Relaxed point defects in Hg2Ta2O7 (Fd-3m)

Each is one defect in a periodic cell, named by the atoms that it adds and removes. Nearby atoms may have rearranged, and its site needn't be the most stable one. Unless it was free, the lattice is the bulk crystal's, which may come from another functional.

One Hg vacancy (Hg15O56Ta16, charge -2), loosely relaxed in r2SCAN:
87
Lattice="0 10.4817 0 -10.4817 0 0 0 0 10.4817" pbc="T T T"
Ta -10.48 0 0.001
Hg -2.638 2.642 0.002
Ta -5.239 5.241 0
Hg -7.839 7.844 0.001
Ta -2.611 7.871 0.024
O -6.56 3.922 0.619
O -1.299 9.18 0.705
O -7.225 1.295 1.296
O -3.953 1.34 1.347
O -0.705 1.299 1.303
O -9.188 3.256 1.295
O -3.934 4.555 1.308
O -9.141 6.528 1.347
O -5.927 6.549 1.307
O -1.892 6.547 1.307
O -3.932 8.589 1.307
O -9.18 9.775 1.303
O -1.309 3.929 1.888
O -6.549 9.175 1.889
Hg -2.639 0.001 2.638
Hg -5.292 2.612 2.609
Ta -0.022 2.615 2.608
Hg -7.87 5.188 2.609
Ta -2.638 5.24 2.639
Hg -10.48 7.843 2.638
Ta -5.243 7.844 2.637
Ta -7.868 10.461 2.61
O -3.905 6.576 3.211
O -9.188 1.294 3.26
O -6.747 3.734 3.729
O -6.561 0.619 3.923
O -1.306 1.893 3.933
O -9.864 3.92 3.922
O -3.22 3.906 3.905
O -1.312 5.923 3.934
O -6.576 7.261 3.904
O -1.343 9.138 3.947
O -8.588 9.176 3.934
O -4.558 9.169 3.935
O -3.933 1.308 4.56
O -9.173 6.549 4.559
Ta -5.238 0 5.24
Hg 0.001 0.003 5.236
Hg -7.868 2.614 5.188
Ta -2.636 2.64 5.237
Ta -10.48 5.243 5.241
Ta -7.843 7.846 5.238
Hg -2.611 7.871 5.295
O -1.31 3.936 5.924
O -6.545 9.17 5.923
O -9.138 1.343 6.532
O -5.923 1.308 6.549
O -9.172 4.558 6.548
O -1.893 1.31 6.552
O -3.907 3.218 6.574
O -7.263 6.573 6.573
O -0.618 6.563 6.561
O -9.172 8.588 6.552
O -3.918 9.863 6.561
O -3.731 6.75 6.751
O -1.291 9.189 7.225
O -6.578 3.902 7.271
Hg -7.838 0.003 7.84
Hg -10.477 2.645 7.84
Ta -5.237 2.639 7.84
Ta -7.841 5.246 7.841
Ta -2.609 0.026 7.87
Hg -2.607 5.298 7.87
Ta -10.457 7.872 7.87
Hg -5.183 7.874 7.871
O -3.93 1.308 8.595
O -9.173 6.55 8.594
O -1.34 3.955 9.132
O -6.526 9.142 9.132
O -1.3 0.704 9.183
O -6.547 1.891 9.177
O -8.59 3.933 9.175
O -4.555 3.933 9.173
O -6.547 5.926 9.172
O -1.291 7.224 9.189
O -9.775 9.179 9.183
O -3.256 9.189 9.188
O -9.18 1.299 9.781
O -3.919 6.56 9.863
Hg -5.239 0.002 10.478
Ta -7.868 2.615 10.453
Hg -10.48 5.242 10.479

One Ta vacancy (Hg16O56Ta15, charge -5), loosely relaxed in r2SCAN:
87
Lattice="0 10.4817 0 -10.4817 0 0 0 0 10.4817" pbc="T T T"
Hg -5.237 0.001 0.001
Hg -10.48 5.242 0.001
Ta -5.241 5.243 0
Hg -7.942 7.944 -0.001
Ta -2.545 7.936 0.075
O -6.566 3.92 0.634
O -1.434 9.04 1.087
O -7.28 1.241 1.24
O -9.244 3.198 1.235
O -4.093 1.302 1.303
O -3.958 4.534 1.327
O -9.18 6.384 1.304
O -5.95 6.531 1.325
O -2.005 6.46 1.284
O -4.015 8.479 1.29
O -1.064 1.43 1.431
O -9.045 9.413 1.434
O -1.285 4.014 2.006
O -6.461 9.202 2.009
Hg -2.537 0.001 2.541
Ta -0.07 2.544 2.543
Hg -10.478 7.94 2.544
Ta -7.935 10.412 2.545
Hg -5.312 2.586 2.589
Hg -7.896 5.166 2.588
Ta -2.627 5.24 2.625
Ta -5.24 7.855 2.627
O -9.234 1.247 3.203
O -3.932 6.549 3.358
O -6.565 0.64 3.92
O -9.842 3.917 3.915
O -6.584 3.898 3.893
O -3.362 3.932 3.933
O -6.548 7.122 3.935
O -1.286 2.007 4.01
O -1.331 5.943 3.957
O -4.538 9.148 3.964
O -8.474 9.196 4.012
O -1.297 9.186 4.101
O -3.951 1.32 4.531
O -9.162 6.532 4.53
Hg -10.48 0.002 5.242
Ta -5.241 0 5.243
Hg -7.895 2.585 5.164
Ta -2.625 2.625 5.24
Hg -5.239 5.241 5.241
Ta 0 5.24 5.24
Ta -7.856 7.857 5.241
Hg -2.584 7.897 5.316
O -1.322 3.948 5.948
O -6.535 9.161 5.953
O -9.181 1.299 6.384
O -5.944 1.329 6.529
O -2.009 1.281 6.463
O -3.933 3.359 6.545
O -9.152 4.534 6.523
O -7.124 6.546 6.545
O -9.2 8.472 6.465
O -3.896 6.585 6.59
O -0.642 6.564 6.566
O -3.918 9.841 6.57
O -6.55 3.931 7.122
O -1.246 9.234 7.282
Ta -2.542 0.073 7.937
Hg -10.476 2.544 7.94
Ta -5.238 2.629 7.857
Ta -7.854 5.241 7.856
Hg -2.584 5.314 7.894
Ta -10.408 7.935 7.936
Hg -5.165 7.898 7.894
Hg -7.938 10.478 7.94
O -4.011 1.287 8.478
O -9.203 6.459 8.474
O -1.424 1.074 9.04
O -9.408 9.045 9.045
O -6.458 2.008 9.2
O -8.476 4.014 9.193
O -4.532 3.962 9.152
O -1.299 4.1 9.18
O -6.528 5.951 9.154
O -1.236 7.286 9.246
O -6.378 9.182 9.18
O -3.19 9.251 9.252
O -9.037 1.434 9.401
O -3.917 6.571 9.847
Ta -7.933 2.546 10.41
Hg -2.533 2.536 10.48

One Ta vacancy (Hg16O56Ta15, charge -4, atomic moments summing to 0.9 μB), loosely relaxed in r2SCAN:
87
Lattice="0 10.4817 0 -10.4817 0 0 0 0 10.4817" pbc="T T T"
Hg -5.237 0.001 0.002
Ta -5.241 5.243 0
Hg 0 5.241 0.002
Hg -7.932 7.935 0.001
Ta -2.565 7.915 0.058
O -6.565 3.921 0.642
O -1.426 9.044 1.097
O -7.285 1.236 1.229
O -9.252 3.191 1.221
O -4.09 1.307 1.308
O -3.949 4.546 1.32
O -9.177 6.387 1.31
O -5.943 6.542 1.318
O -1.987 6.481 1.294
O -3.994 8.495 1.3
O -1.06 1.411 1.426
O -9.059 9.418 1.425
O -1.291 4.004 1.997
O -6.469 9.199 2
Hg -2.545 0.005 2.55
Ta -0.072 2.533 2.542
Ta -7.943 10.411 2.546
Hg -5.311 2.582 2.6
Hg -7.9 5.167 2.598
Ta -2.625 5.24 2.633
Hg -10.472 7.938 2.551
Ta -5.24 7.857 2.633
O -9.235 1.246 3.205
O -3.935 6.547 3.352
O -6.565 0.639 3.92
O -9.843 3.916 3.914
O -6.586 3.896 3.887
O -3.356 3.935 3.935
O -6.546 7.128 3.937
O -1.293 1.995 4.005
O -1.327 5.945 3.954
O -8.486 9.19 4.007
O -4.537 9.152 3.961
O -1.302 9.179 4.085
O -3.946 1.318 4.531
O -9.164 6.539 4.528
Ta -5.24 0 5.243
Hg 0.001 0.001 5.241
Hg -7.894 2.586 5.162
Ta -2.626 2.626 5.24
Hg -5.24 5.241 5.24
Ta 0 5.239 5.238
Ta -7.854 7.855 5.24
Hg -2.587 7.895 5.317
O -1.321 3.946 5.948
O -6.538 9.162 5.955
O -9.177 1.304 6.396
O -5.945 1.322 6.533
O -1.994 1.29 6.47
O -3.938 3.353 6.542
O -9.159 4.536 6.528
O -7.13 6.542 6.542
O -9.192 8.486 6.472
O -3.895 6.587 6.595
O -0.639 6.565 6.566
O -3.915 9.844 6.572
O -6.549 3.932 7.129
O -1.244 9.236 7.28
Ta -5.238 2.626 7.85
Ta -7.855 5.241 7.849
Ta -2.534 0.074 7.936
Hg -0.001 2.55 7.931
Hg -2.581 5.312 7.883
Ta -10.41 7.94 7.932
Hg -5.165 7.902 7.883
Hg -7.934 10.474 7.931
O -4.001 1.294 8.488
O -9.197 6.47 8.485
O -1.407 1.071 9.046
O -9.406 9.059 9.05
O -6.478 1.989 9.191
O -8.493 3.994 9.184
O -4.545 3.954 9.157
O -1.306 4.095 9.176
O -6.538 5.942 9.16
O -6.381 9.177 9.175
O -1.229 7.293 9.259
O -3.183 9.259 9.267
O -9.041 1.426 9.392
O -3.917 6.57 9.84
Ta -7.912 2.566 10.427
Hg -2.541 2.543 10.48

One interstitial O atom (Hg16O57Ta16, charge -2), loosely relaxed in r2SCAN:
89
Lattice="0 10.4817 0 -10.4817 0 0 0 0 10.4817" pbc="T T T"
Hg -7.845 7.897 0.001
Ta -10.419 0.016 0.057
Hg -5.259 0.075 0.06
Hg -2.68 2.666 0.057
Ta -2.608 7.824 0.062
O -1.223 9.108 0.808
O -6.288 3.69 1.057
O -7.25 1.336 1.246
O -3.932 4.64 1.247
O -3.829 1.224 1.3
O -9.166 3.391 1.276
O -9.119 6.517 1.264
O -5.988 6.564 1.276
O -0.62 1.283 1.41
O -1.881 6.52 1.391
O -3.884 8.499 1.411
O -9.114 9.766 1.374
O -1.324 3.874 1.996
O -6.474 9.206 1.994
Ta -7.792 0.055 2.587
Ta -10.414 2.641 2.638
Hg -7.833 5.237 2.638
Ta -2.657 5.189 2.59
Ta -5.241 7.815 2.638
Hg -10.454 7.853 2.587
Hg -2.55 10.428 2.594
Hg -5.246 2.641 2.673
O -9.03 1.414 3.303
O -4.017 6.43 3.3
O -6.325 0.717 3.864
O -3.318 3.726 3.87
O -9.786 4.007 3.912
O -6.613 7.187 3.907
O -1.172 1.938 4.019
O -1.417 5.865 3.99
O -4.543 9.048 4.029
O -1.3 9.184 3.972
O -8.482 9.289 3.974
O -6.627 4.03 4.125
O -9.299 6.693 4.472
O -3.66 1.056 4.829
Hg -2.557 7.795 5.206
Ta -7.882 7.866 5.25
Hg -10.401 10.436 5.211
Hg -7.85 2.641 5.306
Ta -2.543 2.606 5.261
Hg -5.238 5.247 5.302
Ta -10.465 5.278 5.253
Ta -5.209 10.425 5.263
O -1.277 3.94 5.92
O -6.556 9.168 5.909
O -9.013 1.165 6.431
O -3.766 6.4 6.427
O -5.867 1.303 6.537
O -3.901 3.258 6.538
O -9.118 4.698 6.503
O -7.303 6.523 6.501
O -0.656 6.57 6.591
O -9.178 8.537 6.584
O -1.758 1.425 6.779
O -4.041 9.637 6.788
O -6.541 3.946 7.202
O -1.316 9.185 7.218
Ta -5.224 2.623 7.838
Hg -0.074 2.576 7.834
Hg -5.165 7.962 7.835
Hg -7.854 0.053 7.907
Ta -7.83 5.237 7.947
Hg -2.65 5.252 7.906
Ta -10.472 7.869 7.893
Ta -2.594 10.479 7.953
O -3.925 1.322 8.542
O -9.144 6.556 8.601
O -8.953 3.61 8.812
O -6.194 6.36 8.804
O -6.558 2.013 9.16
O -4.607 3.953 9.162
O -1.296 7.205 9.214
O -9.811 9.186 9.204
O -1.341 0.613 9.309
O -1.505 4.069 9.33
O -3.211 9.211 9.305
O -6.667 9.397 9.336
O -7.301 4.713 9.847
O -9.143 1.317 9.942
O -3.908 6.54 9.951
Ta -7.833 2.796 10.42
Ta -5.389 5.237 10.416
Hg -0.009 5.242 10.48

One interstitial O atom (Hg16O57Ta16, charge -1, atomic moments summing to 0.9 μB), loosely relaxed in r2SCAN:
89
Lattice="0 10.4817 0 -10.4817 0 0 0 0 10.4817" pbc="T T T"
Hg -0.003 5.246 0.005
Hg -7.841 7.89 0.005
Ta -10.416 0.004 0.064
Hg -5.248 0.065 0.062
Hg -2.667 2.645 0.055
Ta -2.604 7.814 0.063
O -1.217 9.101 0.797
O -6.282 3.688 1.027
O -7.238 1.334 1.243
O -3.928 4.637 1.236
O -3.829 1.224 1.308
O -9.163 3.387 1.269
O -9.125 6.523 1.276
O -5.988 6.56 1.267
O -0.606 1.278 1.411
O -1.876 6.508 1.387
O -3.877 8.484 1.412
O -9.103 9.769 1.377
O -1.324 3.868 1.984
O -6.47 9.208 1.991
Ta -7.783 0.058 2.594
Ta -10.411 2.644 2.636
Hg -7.844 5.247 2.642
Ta -2.659 5.18 2.588
Ta -5.245 7.809 2.637
Hg -10.457 7.855 2.59
Hg -2.552 10.429 2.6
Hg -5.25 2.644 2.668
O -9.014 1.429 3.313
O -4.028 6.415 3.303
O -6.306 0.721 3.861
O -3.315 3.708 3.862
O -9.795 4.019 3.908
O -6.624 7.197 3.906
O -1.163 1.938 4.027
O -1.435 5.867 3.999
O -4.543 9.042 4.031
O -1.299 9.182 3.961
O -8.484 9.314 3.99
O -6.623 4.035 4.101
O -9.305 6.703 4.484
O -3.629 1.03 4.895
Ta -10.477 5.29 5.246
Hg -2.569 7.808 5.21
Ta -7.889 7.88 5.249
Hg -10.415 10.451 5.213
Ta -2.536 2.609 5.265
Hg -7.856 2.662 5.298
Hg -5.249 5.256 5.298
Ta -5.206 10.418 5.267
O -1.278 3.946 5.935
O -6.561 9.175 5.924
O -9.061 1.227 6.484
O -5.886 1.307 6.528
O -3.902 3.273 6.531
O -9.127 4.689 6.502
O -3.806 6.436 6.465
O -7.291 6.536 6.503
O -0.665 6.576 6.589
O -9.182 8.556 6.585
O -1.727 1.446 6.806
O -4.058 9.615 6.81
O -6.547 3.952 7.192
O -1.321 9.191 7.212
Ta -5.227 2.625 7.824
Hg -0.073 2.573 7.844
Hg -5.167 7.953 7.85
Hg -7.851 0.052 7.914
Ta -7.84 5.249 7.917
Hg -2.647 5.249 7.902
Ta -10.475 7.875 7.892
Ta -2.597 10.475 7.961
O -3.926 1.325 8.53
O -9.148 6.555 8.593
O -8.971 3.614 8.819
O -6.205 6.361 8.823
O -6.563 2.008 9.144
O -4.602 3.956 9.149
O -1.292 7.19 9.21
O -9.797 9.183 9.204
O -1.34 0.61 9.313
O -1.456 4.014 9.284
O -3.21 9.21 9.308
O -6.622 9.36 9.306
O -7.337 4.709 9.812
O -9.137 1.309 9.926
O -3.898 6.525 9.934
Ta -7.826 2.773 10.425
Ta -5.383 5.225 10.418

One interstitial Hg atom (Hg17O56Ta16, charge +2), loosely relaxed in r2SCAN:
89
Lattice="0 10.4817 0 -10.4817 0 0 0 0 10.4817" pbc="T T T"
Ta -0.035 0.026 0.015
O -1.323 9.185 0.586
O -6.586 3.964 0.663
O -4.289 1.605 0.971
O -7.249 1.341 1.297
O -0.58 1.339 1.327
O -9.161 3.365 1.296
O -3.938 4.607 1.303
O -9.116 6.516 1.262
O -5.924 6.59 1.277
O -1.957 6.597 1.305
O -3.893 8.641 1.346
O -9.203 9.803 1.342
O -6.563 9.193 1.909
O -1.321 3.925 1.955
Hg -2.83 1.458 2.408
Ta -7.872 0.017 2.613
Ta -10.381 2.701 2.603
Hg -5.54 2.747 2.553
Hg -7.865 5.272 2.618
Ta -2.621 5.264 2.618
Ta -5.337 7.828 2.633
Hg -10.22 7.774 2.687
Hg -2.426 9.149 2.813
O -9.159 1.348 3.343
O -3.919 6.611 3.28
O -6.526 0.737 3.896
O -1.36 1.908 3.882
O -3.286 3.94 3.928
O -1.302 5.939 3.928
O -6.564 7.174 3.942
O -8.482 9.197 3.949
O -4.651 9.189 3.918
O -9.804 3.95 3.959
O -6.62 4.023 3.979
O -0.973 8.938 4.263
O -9.14 6.575 4.574
O -3.92 1.349 4.654
Ta -5.222 0.031 5.203
Hg -10.427 0.107 5.297
Hg -7.871 2.649 5.265
Ta -2.633 2.702 5.338
Ta -10.463 5.301 5.255
Hg -5.262 5.262 5.259
Ta -7.833 7.916 5.296
Hg -2.555 7.771 5.498
O -1.287 3.959 5.918
O -6.538 9.205 5.953
O -5.96 1.328 6.543
O -9.169 4.595 6.55
O -3.898 9.815 6.518
O -9.146 1.356 6.583
O -1.902 1.354 6.568
O -3.945 3.361 6.562
O -3.984 6.517 6.61
O -7.168 6.577 6.562
O -0.668 6.579 6.575
O -9.164 8.563 6.559
O -6.563 3.957 7.164
O -1.291 9.202 7.237
Ta -5.299 2.616 7.829
Hg -7.863 0.022 7.86
Ta -2.629 0.02 7.852
Hg -10.457 2.651 7.852
Ta -7.864 5.266 7.86
Hg -2.624 5.271 7.856
Ta -10.431 7.915 7.886
Hg -5.27 7.88 7.861
O -3.938 1.35 8.485
O -9.171 6.572 8.556
O -4.578 3.969 9.136
O -1.257 4.024 9.099
O -1.308 7.18 9.148
O -6.579 9.171 9.138
O -1.347 0.734 9.203
O -6.551 1.97 9.17
O -8.558 3.952 9.154
O -6.564 5.944 9.17
O -9.763 9.199 9.184
O -3.335 9.191 9.151
O -9.181 1.325 9.765
O -3.968 6.589 9.797
Hg -2.696 2.751 10.183
Ta -7.892 2.615 10.422
Ta -2.613 7.828 10.387
Hg -5.296 10.415 10.43
Ta -5.262 5.232 10.463
Hg -10.466 5.268 10.461
Hg -7.865 7.881 10.452

One interstitial Hg atom (Hg17O56Ta16, charge +3, atomic moments summing to 0.9 μB), loosely relaxed in r2SCAN:
89
Lattice="0 10.4817 0 -10.4817 0 0 0 0 10.4817" pbc="T T T"
Ta -0.038 0.03 0.031
O -1.341 9.174 0.635
O -6.592 3.95 0.665
O -4.248 1.584 1.008
O -7.241 1.337 1.294
O -0.631 1.343 1.348
O -9.166 3.355 1.292
O -3.943 4.604 1.307
O -9.113 6.513 1.26
O -5.927 6.577 1.274
O -1.965 6.599 1.3
O -3.923 8.643 1.307
O -9.213 9.813 1.35
O -6.566 9.185 1.909
O -1.326 3.919 1.964
Hg -2.792 1.454 2.455
Ta -7.867 0.024 2.618
Ta -10.367 2.723 2.616
Hg -5.527 2.75 2.557
Hg -7.866 5.268 2.619
Ta -2.622 5.266 2.618
Ta -5.36 7.805 2.62
Hg -10.213 7.779 2.683
Hg -2.468 9.111 2.765
O -9.157 1.353 3.339
O -3.914 6.624 3.271
O -6.512 0.722 3.888
O -1.334 1.901 3.918
O -3.281 3.942 3.932
O -1.3 5.942 3.926
O -6.559 7.181 3.945
O -8.487 9.2 3.948
O -4.596 9.194 3.886
O -9.802 3.961 3.962
O -6.619 4.024 3.979
O -1.013 8.958 4.216
O -3.909 1.366 4.615
O -9.135 6.587 4.574
Ta -5.208 0.034 5.202
Hg -10.429 0.103 5.292
Hg -7.868 2.655 5.273
Ta -10.459 5.326 5.256
Hg -5.263 5.263 5.264
Ta -7.832 7.926 5.3
Ta -2.621 2.73 5.36
Hg -2.558 7.779 5.505
O -1.283 3.977 5.925
O -6.508 9.2 5.925
O -5.938 1.326 6.523
O -9.169 4.597 6.548
O -3.88 9.821 6.498
O -9.142 1.354 6.587
O -1.905 1.366 6.579
O -3.948 3.355 6.57
O -3.984 6.514 6.614
O -7.169 6.581 6.562
O -0.663 6.596 6.572
O -9.15 8.588 6.568
O -6.566 3.95 7.166
O -1.286 9.21 7.226
Ta -5.304 2.608 7.832
Hg -7.864 0.027 7.859
Ta -2.623 0.024 7.855
Hg -10.452 2.658 7.853
Ta -7.864 5.266 7.86
Hg -2.623 5.268 7.857
Ta -10.423 7.926 7.883
Hg -5.276 7.877 7.862
O -3.949 1.335 8.491
O -9.166 6.582 8.553
O -4.583 3.946 9.142
O -1.26 4.025 9.101
O -1.302 7.185 9.143
O -6.588 9.178 9.13
O -3.334 9.176 9.14
O -1.362 0.718 9.222
O -6.57 1.949 9.157
O -8.558 3.951 9.157
O -6.563 5.941 9.172
O -9.792 9.203 9.206
O -9.209 1.329 9.789
O -3.97 6.567 9.79
Hg -2.689 2.749 10.197
Ta -7.895 2.608 10.42
Ta -2.625 7.8 10.356
Hg -7.864 7.879 10.444
Hg -5.304 10.432 10.422
Ta -5.269 5.206 10.46
Hg -10.464 5.268 10.456

One interstitial Ta atom (Hg16O56Ta17, charge +5), loosely relaxed in r2SCAN:
89
Lattice="0 10.4817 0 -10.4817 0 0 0 0 10.4817" pbc="T T T"
Ta -0.225 0.065 0.068
Ta -5.17 5.014 0.072
O -6.492 3.677 0.701
O -1.567 9.232 0.705
O -7.283 1.1 1.104
O -4.143 8.442 1.102
O -9.138 3.329 1.328
O -9.159 6.564 1.329
O -1.914 6.586 1.327
O -3.922 1.333 1.351
O -5.792 6.249 1.445
O -1.141 1.482 1.474
O -3.761 4.11 1.468
O -9.479 9.936 1.453
O -6.778 8.947 1.882
O -1.356 3.888 2.05
Ta -2.807 2.435 2.436
Hg -5.835 2.639 2.636
Ta -5.333 7.783 2.553
Hg -2.6 9.886 2.639
Ta -7.941 10.391 2.554
Ta -10.275 2.709 2.707
Hg -7.889 5.352 2.681
Ta -2.53 5.45 2.708
Hg -10.368 7.834 2.684
O -9.142 1.329 3.335
O -3.919 6.576 3.331
O -6.494 0.707 3.681
O -4.532 9.227 3.679
O -1.354 2.05 3.887
O -3.195 3.886 3.883
O -9.792 3.993 3.987
O -1.25 5.937 3.989
O -6.507 7.219 3.995
O -8.503 9.218 3.997
O -3.764 1.475 4.118
O -6.72 4.109 4.106
O -1.129 9.003 4.111
O -9.096 6.628 4.649
Ta -5.17 0.069 5.016
Hg -5.262 5.292 5.292
Ta -7.773 7.95 5.313
Hg -10.429 10.462 5.294
Hg -7.889 2.68 5.351
Ta -2.532 2.71 5.446
Ta -10.364 5.357 5.354
Hg -2.56 7.834 5.352
O -6.416 9.303 5.77
O -1.252 3.995 5.933
O -5.789 1.447 6.25
O -3.789 9.934 6.249
O -9.158 1.327 6.566
O -1.907 1.335 6.589
O -3.913 3.335 6.583
O -9.097 4.646 6.623
O -3.916 6.565 6.565
O -0.595 6.63 6.622
O -7.087 6.676 6.678
O -9.043 8.637 6.681
O -6.509 3.992 7.216
O -1.245 9.22 7.22
Ta -5.33 2.554 7.781
Hg -10.371 2.683 7.83
Hg -2.561 5.351 7.83
Ta -2.687 10.395 7.781
Ta -7.775 5.31 7.949
Ta -10.414 7.946 7.946
Hg -5.266 7.862 7.864
Hg -7.858 10.455 7.862
O -4.142 1.099 8.445
O -9.043 6.681 8.639
O -6.77 1.881 8.95
O -1.123 4.12 8.996
O -3.358 8.956 8.951
O -1.565 0.717 9.233
O -4.524 3.678 9.228
O -8.508 3.992 9.212
O -1.249 7.219 9.214
O -6.553 9.167 9.165
O -6.421 5.756 9.302
O -9.962 9.301 9.305
O -9.471 1.44 9.925
Hg -2.596 2.646 9.883
O -3.803 6.257 9.92
Ta -7.942 2.55 10.388
Ta -2.694 7.782 10.388
Hg -10.427 5.297 10.46
Hg -7.857 7.862 10.453
Hg -5.248 10.476 10.467

O in place of one Hg atom (Hg15O57Ta16, charge +2), loosely relaxed in r2SCAN:
88
Lattice="0 10.4817 0 -10.4817 0 0 0 0 10.4817" pbc="T T T"
Ta -7.809 2.552 0.056
Ta -5.175 5.174 0.067
O -1.395 9.255 0.628
O -6.256 3.637 0.924
O -7.176 1.037 1.201
O -3.797 1.208 1.18
O -3.676 4.54 1.229
O -9.281 6.637 1.205
O -3.994 8.573 1.232
O -9.243 9.726 1.228
O -0.634 1.38 1.286
O -1.859 6.639 1.286
O -5.836 6.339 1.517
O -8.919 3.208 1.573
O -1.037 4.019 2.015
O -6.655 8.885 2.023
Hg -8.076 5.339 2.445
Ta -5.093 7.838 2.541
Hg -2.594 0.02 2.607
Hg -5.127 2.575 2.56
Ta -2.491 5.259 2.615
Hg -0.069 7.902 2.604
Ta -7.899 10.347 2.578
Ta -10.427 2.538 2.676
O -9.293 1.029 3.311
O -3.703 6.665 3.281
O -6.665 0.692 3.829
O -3.237 3.978 3.841
O -8.537 8.904 3.846
O -1.352 1.946 3.903
O -1.088 5.862 3.905
O -4.659 9.191 3.891
O -1.394 9.166 3.944
O -6.507 4.536 3.96
O -6.382 6.792 4.106
O -9.546 3.627 4.246
O -4.127 1.473 4.325
O -5.904 5.56 4.57
O -8.975 6.335 4.642
Ta -5.327 0.041 5.147
Ta -2.684 2.694 5.194
Hg -0.102 0.017 5.266
Hg -7.925 2.56 5.35
Ta -10.42 5.172 5.314
Hg -2.622 7.862 5.282
Ta -7.958 7.851 5.379
O -6.597 9.182 5.804
O -1.362 3.935 5.888
O -2.03 1.304 6.448
O -6.181 1.471 6.36
O -3.99 3.249 6.501
O -0.589 6.544 6.524
O -9.253 8.571 6.505
O -4.041 9.99 6.467
O -9.302 1.192 6.681
O -3.765 6.738 6.716
O -9.268 4.542 6.819
O -7.238 6.662 6.771
O -1.399 9.153 7.147
O -6.649 3.977 7.247
Ta -2.671 0.042 7.814
Ta -5.293 2.688 7.8
Hg -2.663 5.257 7.827
Hg -5.221 7.852 7.849
Hg -7.883 0.013 7.899
Hg -0.056 2.59 7.881
Ta -0.055 7.867 7.881
Ta -7.864 5.261 7.981
O -4.048 1.298 8.464
O -9.21 6.634 8.63
O -1.375 0.734 9.12
O -6.593 1.945 9.133
O -4.613 3.936 9.125
O -1.378 3.934 9.115
O -1.355 7.178 9.135
O -6.548 9.166 9.101
O -3.321 9.167 9.11
O -9.873 9.271 9.072
O -6.583 5.874 9.397
O -8.476 4.024 9.45
O -9.206 1.386 9.86
O -3.95 6.533 9.902
Hg -5.22 0.024 10.382
Hg -2.602 2.591 10.421
Hg -0.055 5.216 10.431
Hg -7.873 7.893 10.424
Ta -2.615 7.877 10.425
Ta -0.033 0.03 10.452

O in place of one Hg atom (Hg15O57Ta16, charge -2), loosely relaxed in r2SCAN:
88
Lattice="0 10.4817 0 -10.4817 0 0 0 0 10.4817" pbc="T T T"
Hg -5.258 0.015 0.016
Hg -2.634 2.61 0.016
Hg -10.465 5.223 0.017
Hg -7.874 7.849 0.014
Ta -2.629 7.852 0.008
O -6.561 3.92 0.619
O -1.317 9.165 0.659
O -7.22 1.29 1.29
O -0.709 1.295 1.294
O -9.189 3.26 1.292
O -3.94 4.569 1.307
O -5.912 6.54 1.309
O -1.913 6.527 1.273
O -3.953 8.568 1.275
O -9.186 9.772 1.293
O -3.957 1.342 1.352
O -9.138 6.524 1.353
O -1.306 3.934 1.899
O -6.548 9.172 1.899
Hg -2.632 0.013 2.609
Hg -5.291 2.62 2.619
Ta -0.025 2.613 2.61
Hg -7.861 5.188 2.62
Ta -2.647 5.236 2.638
Hg -10.468 7.848 2.609
Ta -5.247 7.834 2.639
Ta -7.869 10.455 2.609
O -3.864 6.617 3.213
O -9.185 1.295 3.256
O -6.742 3.738 3.737
O -6.56 0.617 3.917
O -1.304 1.906 3.931
O -9.863 3.919 3.921
O -3.222 3.889 3.888
O -1.304 5.929 3.918
O -6.591 7.258 3.891
O -8.574 9.175 3.931
O -4.551 9.175 3.919
O -1.274 9.207 3.854
O -3.939 1.307 4.571
O -9.173 6.541 4.571
Hg -10.468 0.014 5.219
Hg -7.86 2.621 5.188
Ta -2.642 2.635 5.237
Ta -0.009 5.237 5.235
Ta -7.845 7.839 5.239
Hg -2.564 7.918 5.205
Ta -5.244 10.472 5.235
O -4.671 5.812 5.831
O -1.306 3.923 5.931
O -6.559 9.177 5.931
O -9.137 1.344 6.526
O -5.911 1.308 6.54
O -1.912 1.278 6.531
O -9.176 4.571 6.543
O -0.685 6.554 6.537
O -9.205 8.572 6.529
O -3.929 9.796 6.539
O -3.87 3.21 6.611
O -7.272 6.613 6.614
O -3.881 6.6 6.632
O -1.325 9.157 7.192
O -6.595 3.888 7.263
Hg -7.87 0.018 7.847
Hg -10.462 2.612 7.846
Ta -5.243 2.638 7.835
Ta -7.845 5.239 7.835
Ta -2.63 0.004 7.855
Hg -2.565 5.202 7.925
Ta -10.476 7.852 7.855
Hg -5.28 7.916 7.926
O -3.954 1.276 8.573
O -9.206 6.53 8.575
O -1.318 0.668 9.165
O -6.552 1.905 9.173
O -8.577 3.933 9.176
O -4.551 3.917 9.179
O -1.271 3.861 9.201
O -6.565 5.932 9.181
O -1.328 7.188 9.151
O -9.814 9.166 9.163
O -6.619 9.21 9.201
O -3.296 9.156 9.154
O -9.189 1.295 9.773
O -3.938 6.544 9.796
Ta -7.869 2.612 10.454
Ta -5.246 5.235 10.472
Ta -0.009 10.472 10.471
